Relaxed surfaces of Cd8CuAg15Ge8Se32 (P1)

Miller indices refer to the conventional cell with roughly a = 11.7 Å, b = 11.7 Å, c = 11.9 Å, alpha = 90.0°, beta = 90.0°, gamma = 90.0°. A slab's termination, or an adsorbate's site, needn't be the most stable one. Unless it was free, the lattice is the bulk crystal's, which may come from another functional.

A (101) slab (30 Ag, 16 Cd, 2 Cu, 16 Ge and 64 Se atoms), relaxed in r2SCAN with the first 62 atoms held:
128
Lattice="11.7427 0 0 -0.0028 16.906 0 0 0 29.5013" pbc="T T F"
Se 1.551 6.881 11.449
Se 7.476 6.865 11.448
Ag 0.013 0.463 11.574
Ag 5.854 0.456 11.563
Cd 5.929 4.7 11.567
Cd 11.697 4.69 11.611
Ag 5.844 8.927 11.635
Ag 11.728 9.063 11.563
Se 7.22 11.173 11.571
Se 7.477 2.536 11.733
Se 1.589 2.578 11.732
Se 1.45 11.199 11.736
Ge 0.059 13.121 11.656
Ge 5.822 13.111 11.654
Se 1.367 15.126 11.685
Se 7.173 15.096 11.655
Se 4.398 13.073 13.554
Se 10.426 13.267 13.605
Se 4.279 0.721 13.668
Se 10.156 0.687 13.66
Ge 8.807 2.65 13.712
Ge 2.908 2.667 13.711
Ag 8.787 6.899 13.727
Cd 2.97 6.967 13.715
Cu 2.925 11.123 13.679
Cd 8.815 11.129 13.724
Ag 8.804 15.327 13.7
Se 4.313 4.647 13.755
Se 10.129 4.635 13.769
Se 10.405 8.965 13.846
Se 4.431 9.16 13.836
Ag 3.036 15.29 13.765
Se 1.61 2.766 15.701
Se 7.469 2.765 15.683
Se 1.482 11.035 15.655
Ag 5.776 13.356 15.742
Cd 0.011 0.611 15.811
Cd 5.871 0.619 15.831
Se 1.335 7.084 15.816
Se 7.199 7.155 15.8
Ge 5.818 9.104 15.815
Ge 0.054 9.153 15.769
Se 7.157 11.074 15.845
Ag 11.715 4.805 15.861
Ag 5.92 4.875 15.863
Ag 0.071 13.215 15.869
Se 1.609 15.373 16.003
Se 7.456 15.376 15.967
Se 10.451 9.202 17.749
Se 4.48 9.217 17.784
Ag 8.822 2.855 17.948
Ag 8.796 11.246 17.89
Ag 2.827 11.306 17.86
Se 4.276 13.523 17.922
Se 10.149 13.523 17.895
Ge 2.969 15.506 17.946
Ge 8.811 15.503 17.927
Se 4.272 0.584 17.984
Se 10.154 0.572 17.956
Ag 2.857 2.828 18.026
Cd 2.965 7.02 18.005
Cd 8.81 7.061 17.974
Se 1.619 10.965 6.832
Se 7.414 10.967 6.776
Se 1.226 2.286 7.035
Se 7.104 2.307 7.041
Se 1.468 15.408 7.351
Se 7.363 15.421 7.356
Se 1.758 6.746 7.518
Se 7.626 6.758 7.47
Cd 6.243 9.039 7.928
Ag 0.592 12.999 7.913
Ag 6.459 13.018 7.893
Ge 0.381 0.408 8.029
Ge 6.268 0.422 8.026
Ag 0.493 4.552 8.018
Ag 6.352 4.579 8.015
Cd 0.402 9.051 7.956
Ag 2.599 2.637 9.23
Ag 8.481 2.649 9.236
Ag 8.357 11.053 9.162
Ag 2.391 11.042 9.286
Se 4.383 0.517 9.363
Se 10.257 0.514 9.388
Se 4.231 4.726 9.511
Se 10.101 4.748 9.485
Ge 3.01 6.788 9.49
Ge 8.845 6.798 9.47
Se 4.174 8.846 9.588
Se 10.042 8.854 9.562
Cd 2.99 15.009 9.568
Cd 8.867 15.001 9.584
Se 4.523 12.899 9.654
Se 10.423 12.904 9.701
Se 4.536 4.87 18.086
Se 10.428 4.926 18.141
Se 1.479 15.748 19.838
Se 7.395 15.781 19.836
Cd 6.04 13.559 19.95
Se 7.151 2.932 19.991
Cd 0.006 13.561 20.02
Ge 0.1 4.943 20.117
Ge 5.855 4.933 20.104
Se 1.353 7.006 20.11
Se 7.142 6.98 20.069
Se 1.44 11.228 20.131
Se 7.34 11.179 20.138
Se 1.349 2.925 20.152
Ag 5.508 9.049 20.23
Ag 11.398 9.035 20.235
Ag 11.256 0.885 20.374
Ag 5.305 0.991 20.389
Cu 3.295 2.898 21.525
Ag 9.277 7.188 21.522
Ge 9.191 11.346 21.524
Ge 3.271 11.423 21.517
Ag 3.528 7.215 21.602
Ag 9.3 15.765 21.603
Cd 9.217 2.797 21.674
Cd 3.314 15.896 21.707
Se 4.577 4.892 22.046
Se 10.593 5.052 22.112
Se 4.358 13.388 22.143
Se 10.182 13.313 22.198
Se 10.086 9.468 22.455
Se 4.231 9.582 22.455
Se 4.229 1.084 22.704
Se 10.352 0.803 22.783

A (10-1) slab (30 Ag, 16 Cd, 2 Cu, 16 Ge and 64 Se atoms), relaxed in r2SCAN with the first 61 atoms held:
128
Lattice="11.7427 0 0 -0.0009 16.9224 0 0 0 29.5064" pbc="T T F"
Se 7.223 12.429 11.474
Se 1.453 12.595 11.454
Ag 2.831 1.796 11.576
Ag 8.8 1.824 11.637
Se 1.591 4.123 11.621
Ge 2.909 6.104 11.607
Ge 8.809 6.105 11.624
Se 1.612 8.096 11.583
Se 7.471 8.078 11.583
Ag 8.823 10.345 11.577
Ag 2.859 10.422 11.608
Cu 2.928 14.534 11.603
Cd 8.817 14.579 11.598
Se 7.479 4.122 11.664
Se 7.16 16.696 11.733
Se 1.485 16.505 11.765
Se 4.281 5.988 13.55
Se 10.158 5.979 13.584
Ag 11.731 12.342 13.582
Se 4.434 14.616 13.571
Se 4.484 1.641 13.661
Se 10.455 1.606 13.675
Ag 0.015 3.886 13.73
Ag 5.856 3.875 13.736
Cd 0.013 8.126 13.741
Cd 5.873 8.146 13.733
Ag 5.847 12.408 13.721
Ge 0.057 16.549 13.65
Ge 5.821 16.592 13.701
Se 4.274 10.296 13.848
Se 10.408 14.62 13.765
Se 10.156 10.267 13.859
Se 7.202 16.504 15.647
Se 1.338 16.518 15.719
Cd 8.814 1.751 15.823
Ag 8.809 5.934 15.85
Ge 2.974 10.184 15.83
Ge 8.816 10.165 15.832
Se 1.554 12.146 15.759
Se 7.478 12.145 15.775
Cd 2.973 14.414 15.758
Ag 8.79 14.423 15.826
Cd 2.968 1.78 15.865
Ag 3.041 5.997 15.889
Se 1.613 8.237 15.89
Se 7.46 8.201 15.886
Se 1.372 3.913 15.976
Se 7.177 3.882 16.005
Se 4.281 10.086 17.81
Se 10.153 10.059 17.81
Se 10.431 5.762 17.905
Ag 5.78 7.901 17.896
Cd 5.932 12.182 17.942
Ag 5.923 16.482 17.928
Se 4.541 1.787 18.016
Se 10.437 1.835 17.967
Ge 0.064 3.809 17.977
Ge 5.827 3.806 17.988
Ag 0.075 8.022 18.041
Cd 11.7 12.226 17.954
Ag 11.718 16.477 17.998
Se 7.323 8.387 6.752
Se 1.465 8.349 6.865
Se 1.664 0.115 7.112
Se 7.494 0.064 7.067
Se 7.389 3.892 7.317
Se 1.453 3.886 7.394
Se 1.198 12.562 7.476
Se 6.955 12.579 7.497
Cd 2.506 6.31 7.907
Ag 8.264 6.335 7.861
Cd 8.416 10.373 7.934
Ge 8.41 1.935 7.99
Cd 2.591 10.374 8.046
Ag 8.3 14.713 8.026
Ge 2.585 1.957 8.073
Ag 2.484 14.748 8.084
Ag 0.388 8.317 9.232
Ag 6.45 8.345 9.159
Ag 6.142 16.494 9.251
Se 10.25 1.743 9.385
Se 4.44 1.826 9.417
Ag 0.424 16.6 9.379
Cd 5.885 4.162 9.543
Ge 0.029 12.547 9.533
Ge 5.789 12.546 9.547
Se 10.446 14.553 9.468
Cd 11.541 4.106 9.632
Se 4.669 10.426 9.644
Se 10.524 10.495 9.563
Se 10.171 6.32 9.657
Se 4.396 6.35 9.691
Se 4.463 14.521 9.715
Se 4.33 14.37 18.043
Se 4.419 5.712 18.068
Se 10.145 14.38 18.073
Se 7.218 3.558 19.91
Se 1.472 3.748 19.885
Se 1.728 16.369 19.943
Se 7.604 16.379 19.945
Cu 2.937 5.655 20.021
Cd 8.727 5.699 20.003
Se 1.673 12.226 19.988
Ge 2.879 14.293 20.025
Se 1.641 7.824 20.126
Se 7.287 8.049 20.123
Se 7.516 12.266 20.059
Ge 8.777 14.31 20.058
Ag 3.189 10.048 20.343
Ag 9.086 10.135 20.325
Ag 9.26 1.687 20.372
Ag 3.236 1.755 20.419
Ge 11.451 7.893 21.381
Ge 5.421 7.881 21.511
Ag 5.357 12.011 21.508
Ag 11.28 12.078 21.473
Ag 11.257 3.588 21.603
Ag 5.199 3.667 21.619
Cd 11.379 16.549 21.596
Cd 5.506 16.581 21.562
Se 4.159 14.261 21.97
Se 10.018 14.259 22.04
Se 4.217 6.019 22.064
Se 10.328 6.024 22.134
Se 10.616 9.774 22.404
Se 4.63 9.784 22.523
Se 4.347 1.559 22.731
Se 10.248 1.576 22.737
